Relaxed structures from a DFT study of these cases:
- an O vacancy near the interface of amorphous Al2O3 on amorphous In3GaZn2O8
- an O vacancy with added 2 H near the interface of amorphous Al2O3 on amorphous In3GaZn2O8

They can include metastable forms and reference structures, such as a clean host or a free molecule. Learned potentials proposed many of the starting structures, and made any amorphous part.

A periodic cell (Al52Ga10H2In30O157Zn20, charge +2), relaxed in HSE06:
271
Lattice="11 0 0 0 11 0 0 0 26.1985" pbc="T T T"
O 0.313 10.048 0.207
O 7.517 9.446 0.264
In 8.241 3.493 0.396
O 5.53 7.15 0.607
In 2.565 3.77 0.651
Zn 6.888 0.201 0.814
Zn 3.558 0.354 0.766
O 9.223 5.156 1.019
Ga 5.735 5.275 1.052
In 3.468 7.46 1.093
O 1.318 7.699 1.143
In 9.367 9.09 1.098
O 5.977 3.184 1.165
O 3.863 5.219 1.425
In 0.084 6.008 1.399
Zn 0.054 2.437 1.604
O 9.186 2.254 1.73
O 3.262 9.684 1.742
O 3.302 2.052 1.913
Zn 1.324 9.696 1.94
O 1.034 4.003 2.27
O 9.453 7.481 2.42
O 5.858 0.126 2.47
O 0.865 0.805 2.566
O 8.859 10.501 2.599
Zn 8.456 5.723 2.713
In 5.342 2.131 2.811
O 6.513 5.663 2.779
O 3.957 7.287 3.144
Zn 4.157 5.201 3.414
Ga 10.335 0.111 3.498
Ga 2.352 1.534 3.451
In 4.305 9.484 3.542
Zn 8.892 2.731 3.551
O 0.592 6.53 3.626
O 0.249 9.453 3.625
O 7.165 1.987 3.964
O 9.448 4.519 4.034
Ga 10.216 7.747 4.112
O 4.722 3.525 4.236
O 6.15 8.965 4.245
In 7.283 10.719 4.164
O 3.583 0.402 4.282
In 0.657 4.475 4.313
Zn 2.353 7.128 4.274
O 10.035 1.484 4.636
In 6.439 6.935 4.588
O 1.779 2.595 4.847
O 2.684 5.298 4.836
O 8.552 7.16 5.027
O 3.001 8.732 5.202
Zn 1.224 9.487 5.341
In 6.371 2.91 5.646
O 8.827 10.191 5.618
O 6.87 5.016 5.703
O 10.86 8.134 5.894
Zn 4.378 0.541 6.039
O 6.423 0.553 6.045
In 3.192 3.814 6.084
In 8.977 5.053 6.051
O 0.111 4.868 6.314
O 5.246 7.014 6.334
Zn 1.19 1.575 6.445
In 9.112 1.062 6.498
O 4.588 2.405 6.657
O 8.174 2.997 6.814
In 8.893 8.447 6.832
O 1.334 10.667 6.81
Zn 0.422 6.613 7.035
In 3.936 8.346 7.095
Zn 5.879 5.491 7.321
O 10.662 1.827 7.529
O 9.384 6.486 7.648
O 4.356 10.372 7.642
O 2.151 2.852 7.678
O 1.847 7.836 7.824
O 7.227 8.849 8.021
O 4.229 4.729 8.136
In 6.467 10.857 8.056
Ga 0.975 9.536 8.17
O 8.37 0.651 8.498
In 4.001 2.619 8.712
O 10.229 9.261 8.769
In 7.825 2.838 8.913
O 5.953 1.815 9.018
In 0.385 2.992 8.982
O 6.901 4.859 8.954
Zn 8.703 5.662 9.244
O 4.392 8.143 9.269
O 9.573 3.934 9.746
Zn 2.42 7.637 9.733
O 1.863 9.765 9.795
In 6.606 8.247 9.883
In 3.978 10.231 9.853
In 4.947 5.22 10.041
O 3.257 1.198 10.087
O 6.07 10.259 10.235
In 9.26 0.202 10.3
O 1.838 3.671 10.311
Ga 10.182 8.178 10.28
O 8.565 7.279 10.412
O 10.854 1.458 10.46
O 0.597 7.049 10.455
Zn 1.473 0.473 10.686
O 4.598 3.36 10.857
Zn 6.008 1.801 11.007
O 8.02 1.855 10.968
O 3.255 6.315 10.995
O 6.076 6.576 11.118
In 1.39 5.374 11.351
Ga 2.976 2.716 11.548
O 9.942 9.553 11.58
In 9.437 3.107 11.905
O 3.652 9.525 12.034
Zn 7.929 6.459 12.122
In 4.541 7.583 12.164
O 1.996 1.362 12.369
O -0.001 4.367 12.552
O 8.031 4.588 12.576
O 5.228 1.288 12.689
O 6.238 8.654 12.696
Zn 5.472 10.412 12.802
O 2.632 4.154 12.916
O 9.941 1.454 13.313
Ga 9.957 8.871 13.34
O 8.662 7.567 13.551
In 2.394 9.2 13.624
Ga 0.735 1.195 13.667
O 0.609 8.021 13.748
Al 1.117 4.036 13.851
O 3.532 7.237 13.936
O 5.483 3.996 13.977
Zn 3.918 5.138 13.995
Al 7.251 4.258 14.093
Ga 5.711 2.133 14.216
O 7.536 2.545 14.512
O 1.223 10.672 14.517
In 7.123 8.598 14.589
O 6.329 10.532 14.657
O 0.98 2.618 14.792
O 9.421 9.891 14.816
H 9.601 4.778 14.933
O 1.253 5.312 15.007
In 8.962 1.095 15.178
Al 0.737 6.991 15.199
O 7.223 5.613 15.28
O 3.152 9.354 15.582
O 5.112 1.607 15.908
O 4.066 5.756 15.912
Al 8.905 5.89 15.893
Al 3.726 7.654 15.909
O 5.639 7.655 15.917
O 10.156 7.191 15.978
Al 1.829 10.387 16.249
Al 6.031 0.09 16.279
H 0.153 4.704 16.314
Al 9.728 8.936 16.335
O 2.832 3.493 16.44
Al 5.775 5.822 16.408
O 2.016 7.106 16.37
Al 2.449 5.25 16.536
Al 1.153 2.525 16.602
O 8.031 8.499 16.613
O 10.222 1.966 16.668
O 7.712 0.401 16.774
O 1.983 1.01 16.866
O 0.284 9.621 16.927
Al 4.393 2.862 16.997
O 0.294 4.152 17.097
O 5.653 4.144 17.208
O 8.748 4.962 17.396
O 5.44 9.828 17.358
Al 9.567 3.365 17.546
Al 6.501 8.268 17.49
O 6.613 6.376 17.939
O 3.938 7.714 17.899
O 7.878 2.766 17.975
Al 7.161 4.375 18.14
O 2.572 10.144 18.171
O 2.379 5.3 18.325
Al 7.818 1.095 18.396
Al 4.098 9.371 18.399
O 4.128 1.96 18.469
Al 2.462 1.036 18.714
O 1.307 2.54 18.689
Al 0.804 9.552 18.672
Al 2.674 6.932 18.885
Al 1.077 4.342 19.141
O 6.375 0.503 19.203
O 1.282 7.935 19.17
O 6.758 8.516 19.245
O 9.284 0.775 19.349
O 10.067 3.394 19.28
O 10.12 9.042 19.271
O 0.792 0.174 19.522
O 10.953 5.67 19.461
Al 10.817 1.777 19.561
Al 7.155 6.778 19.686
O 7.433 4.728 19.872
Al 10.618 7.379 19.911
Al 4.999 1.498 19.994
Al 9.353 4.989 20.019
O 8.87 6.768 20.006
O 4.478 9.334 20.17
Al 6.315 9.946 20.347
Al 9.42 10.268 20.284
O 3.277 0.824 20.407
O 3.39 6.72 20.494
O 1.833 4.244 20.862
O 5.879 6.368 20.869
O 5.846 2.808 20.966
O 7.918 10.174 21.096
O 0.437 1.863 21.253
Al 6.061 4.617 21.341
Al 4.766 7.729 21.292
O 5.495 0.347 21.422
Al 0.929 0.149 21.471
O 2.024 9.771 21.543
Al 3.735 10.438 21.516
Al 2.897 5.471 21.622
O 0.079 7.39 21.625
O 9.757 4.625 21.688
O 10.378 10.377 21.728
O 6.111 8.766 21.964
Al 1.343 3.061 22.093
O 4.307 4.555 22.213
Al 6.437 1.661 22.313
Al 1.633 8.114 22.389
Al 0.045 5.736 22.561
O 3.566 8.222 22.568
O 8.102 2.247 22.693
Al 7.492 9.542 22.689
O 7.117 4.819 22.839
O 1.831 6.265 22.77
O 2.727 2.39 23.012
Al 8.726 4.014 22.984
O 0.6 4.018 23.316
O 3.913 10.872 23.317
O 0.972 0.388 23.418
Al 10.399 9.97 23.432
Al 4.096 3.384 23.532
O 8.927 8.876 23.482
O 6.977 0.059 23.584
O 5.531 2.358 23.701
O 9.82 5.877 23.841
Al 2.594 0.839 23.887
O 0.684 8.767 23.859
O 4.956 6.415 24.077
Al 6.5 5.741 24.247
Al 4.091 7.882 24.206
Al 8.469 1.446 24.265
Al 9.206 7.365 24.447
Al 5.354 10.785 24.359
O 9.783 0.292 24.555
O 9.283 3.329 24.593
O 7.503 7.096 24.838
O 5.341 9.074 24.801
Al 0.016 3.833 24.95
O 3.974 3.376 25.311
O 2.771 8.035 25.343
Al 0.468 0.587 25.363
O 2.284 0.617 25.558
Al 5.648 2.569 25.611
O 6.558 4.592 25.592
Al 0.968 8.392 25.627
O 7.414 1.763 25.667
O 5.143 0.741 25.843
O 0.376 2.307 25.843
O 10.207 7.771 25.83
Al 6.5 8.193 25.817
O 0.988 4.911 25.962

A periodic cell (Al52Ga10In30O158Zn20), relaxed in r2SCAN:
270
Lattice="11 0 0 0 11 0 0 0 26.1985" pbc="T T T"
O 0.361 10.115 0.194
In 8.299 3.483 0.308
O 7.514 9.433 0.26
In 2.528 3.745 0.611
O 5.562 7.099 0.619
Zn 6.873 0.188 0.83
Zn 3.546 0.363 0.768
O 9.247 5.168 0.989
Ga 5.73 5.21 1.06
In 3.481 7.436 1.094
In 9.378 9.125 1.124
O 5.946 3.157 1.158
O 1.331 7.755 1.174
O 3.847 5.195 1.423
In 0.102 6.044 1.429
Zn 0.032 2.46 1.576
O 9.164 2.244 1.709
O 3.275 9.689 1.726
O 3.288 2.05 1.915
Zn 1.335 9.731 1.949
O 1.028 3.995 2.269
O 9.427 7.484 2.44
O 5.841 0.098 2.47
O 0.854 0.82 2.554
O 8.846 10.532 2.596
Zn 8.459 5.698 2.686
In 5.319 2.117 2.822
O 6.527 5.605 2.771
O 3.949 7.271 3.155
Zn 4.124 5.189 3.415
Ga 10.335 0.121 3.504
Ga 2.335 1.55 3.463
Zn 8.86 2.74 3.526
In 4.305 9.476 3.548
O 0.579 6.527 3.629
O 0.241 9.458 3.632
O 7.155 1.972 3.957
O 9.442 4.513 4.022
Ga 10.191 7.736 4.141
O 4.708 3.535 4.239
O 6.163 8.924 4.223
In 7.277 10.7 4.18
O 3.569 0.399 4.275
In 0.652 4.446 4.319
Zn 2.331 7.136 4.289
O 10.021 1.509 4.619
In 6.434 6.886 4.578
O 2.664 5.303 4.833
O 1.777 2.588 4.877
O 8.547 7.138 5.058
O 2.982 8.733 5.215
Zn 1.202 9.487 5.36
O 8.847 10.156 5.612
In 6.346 2.882 5.657
O 6.864 4.994 5.702
O 10.865 8.109 5.911
O 6.38 0.5 6.02
Zn 4.334 0.504 6.051
In 8.973 5.016 6.071
In 3.191 3.873 6.157
O 0.118 4.845 6.321
O 5.195 6.953 6.297
In 9.152 1.039 6.496
Zn 1.213 1.574 6.494
O 4.55 2.37 6.638
O 8.166 2.964 6.788
O 1.262 10.652 6.847
In 8.893 8.418 6.89
Zn 0.421 6.577 7.065
In 3.92 8.29 7.129
Zn 5.886 5.49 7.336
O 10.659 1.905 7.522
O 4.322 10.331 7.634
O 2.149 2.846 7.707
O 9.396 6.441 7.677
O 1.824 7.777 7.861
In 6.454 10.783 8.044
O 4.21 4.718 8.098
O 7.193 8.761 8.061
Ga 0.959 9.483 8.204
O 8.386 0.569 8.441
In 4.009 2.566 8.719
O 10.21 9.166 8.793
O 5.969 1.743 8.946
In 7.818 2.79 8.894
O 6.878 4.834 8.937
In 0.404 3.011 9.042
Zn 8.676 5.628 9.273
O 4.383 8.078 9.268
O 9.52 3.889 9.732
Zn 2.362 7.538 9.798
O 1.824 9.691 9.834
In 3.959 10.149 9.889
O 3.252 1.121 10.046
In 6.593 8.216 10
In 4.906 5.194 10.062
O 6.078 10.262 10.232
In 9.276 0.116 10.255
Ga 10.207 8.072 10.339
O 10.856 1.408 10.435
O 1.84 3.663 10.376
O 8.553 7.219 10.445
O 0.599 6.928 10.581
Zn 1.479 0.445 10.684
O 4.648 3.263 10.753
O 8.002 1.75 10.916
Zn 6.008 1.673 10.958
O 3.257 6.294 11.035
O 6.055 6.503 11.181
Ga 3.03 2.692 11.585
O 9.921 9.515 11.558
In 1.486 5.273 11.685
In 9.366 3.045 11.861
O 3.7 9.512 12.011
Zn 7.912 6.354 12.151
In 4.504 7.471 12.314
O 2.089 1.262 12.361
O 10.851 4.34 12.572
O 7.951 4.497 12.578
O 6.244 8.614 12.643
O 5.256 1.26 12.683
O 2.822 4.062 12.841
Zn 5.462 10.371 12.8
O 9.992 1.459 13.274
Ga 9.929 8.892 13.329
O 8.668 7.541 13.518
Ga 0.808 1.363 13.632
In 2.401 9.377 13.629
O 0.597 8.164 13.744
O 3.378 7.488 14.003
Ga 5.833 2.075 14.208
O 5.637 3.921 14.198
Al 0.025 4.218 14.31
Al 7.507 4.204 14.267
Zn 3.791 4.512 14.344
O 7.645 2.411 14.496
O 1.199 10.819 14.547
In 7.104 8.524 14.572
O 6.302 10.463 14.656
O 0.854 2.759 14.797
O 1.183 5.425 14.795
O 9.39 9.9 14.813
O 9.419 4.498 15.011
Al 0.745 7.077 15.146
In 9.096 1.078 15.207
O 7.236 5.673 15.356
O 3.092 9.424 15.672
O 5.174 1.581 15.917
O 3.971 5.774 15.872
O 10.145 7.234 15.927
Al 3.639 7.665 15.871
O 5.587 7.67 15.909
Al 8.92 5.925 15.975
Al 6.081 0.071 16.273
O 2.904 3.514 16.288
Al 9.698 8.956 16.336
Al 1.782 10.472 16.252
Al 5.7 5.83 16.372
O 1.931 7.107 16.417
Al 2.199 5.223 16.519
Al 1.164 2.595 16.576
O 8.01 8.485 16.622
O 10.3 1.997 16.745
O 7.767 0.382 16.781
O 2.009 1.083 16.864
Al 4.436 2.873 16.949
O 0.243 9.688 16.94
O 0.492 4.244 17.118
O 5.658 4.168 17.214
O 5.452 9.856 17.385
Al 9.708 3.531 17.457
O 8.817 5.116 17.544
Al 6.463 8.265 17.483
O 7.955 2.85 17.863
O 3.921 7.755 17.879
O 6.566 6.396 17.951
Al 7.19 4.431 18.114
O 2.547 10.21 18.216
Al 7.862 1.187 18.35
O 2.451 5.295 18.324
O 4.14 1.997 18.439
Al 4.067 9.409 18.367
Al 2.481 1.085 18.705
Al 0.79 9.585 18.677
O 1.357 2.53 18.768
Al 2.664 6.944 18.833
Al 1.062 4.361 19.029
O 6.418 0.577 19.195
O 1.283 7.971 19.173
O 6.771 8.546 19.241
O 10.1 3.45 19.257
O 10.103 9.067 19.282
O 9.27 0.842 19.379
Al 10.825 1.821 19.545
O 10.981 5.712 19.5
O 0.745 0.179 19.564
Al 7.161 6.811 19.672
Al 5.008 1.53 19.944
O 7.43 4.734 19.874
Al 10.62 7.413 19.921
Al 9.369 5.02 20.005
O 8.867 6.798 20.041
O 4.488 9.375 20.155
Al 6.336 9.984 20.313
Al 9.429 10.32 20.283
O 3.302 0.862 20.399
O 3.396 6.766 20.458
O 1.835 4.266 20.827
O 5.839 2.839 20.928
O 5.886 6.402 20.863
O 7.926 10.182 21.104
O 0.4 1.889 21.277
Al 6.063 4.652 21.291
Al 4.76 7.761 21.253
O 5.51 0.365 21.419
Al 0.905 0.176 21.471
Al 3.741 10.473 21.503
Al 2.907 5.485 21.552
O 0.086 7.428 21.641
O 2.031 9.813 21.563
O 9.713 4.67 21.725
O 10.368 10.386 21.755
O 6.108 8.767 21.965
Al 1.366 3.085 22.053
O 4.317 4.575 22.172
Al 6.384 1.713 22.252
Al 1.657 8.134 22.384
Al 0.101 5.753 22.544
O 3.587 8.237 22.568
O 8.082 2.135 22.687
O 1.883 6.293 22.732
Al 7.519 9.479 22.668
O 7.112 4.769 22.809
Al 8.674 3.866 22.905
O 2.753 2.389 22.964
O 0.662 4.053 23.285
O 3.917 10.875 23.329
Al 10.427 9.96 23.449
O 0.968 0.409 23.451
Al 4.096 3.413 23.503
O 8.958 8.839 23.482
O 6.996 10.954 23.648
O 5.536 2.372 23.677
Al 2.603 0.872 23.888
O 0.721 8.779 23.874
O 10.111 5.946 23.992
O 4.978 6.371 24.092
Al 8.312 1.194 24.227
Al 6.528 5.694 24.233
Al 4.095 7.831 24.195
Al 5.341 10.719 24.379
O 9.259 3.494 24.546
Al 9.27 7.358 24.485
O 9.764 0.264 24.57
O 7.551 7.042 24.833
O 5.339 9.015 24.82
Al 10.961 4.073 24.89
Al 0.455 0.688 25.349
O 3.973 3.386 25.284
O 2.784 8.014 25.345
O 2.286 0.756 25.574
Al 5.644 2.571 25.598
O 6.558 4.535 25.571
Al 0.992 8.429 25.645
O 7.41 1.733 25.651
O 5.137 0.725 25.831
O 0.324 2.434 25.803
Al 6.526 8.143 25.82
O 10.219 7.836 25.88
O 1.03 5.012 25.97
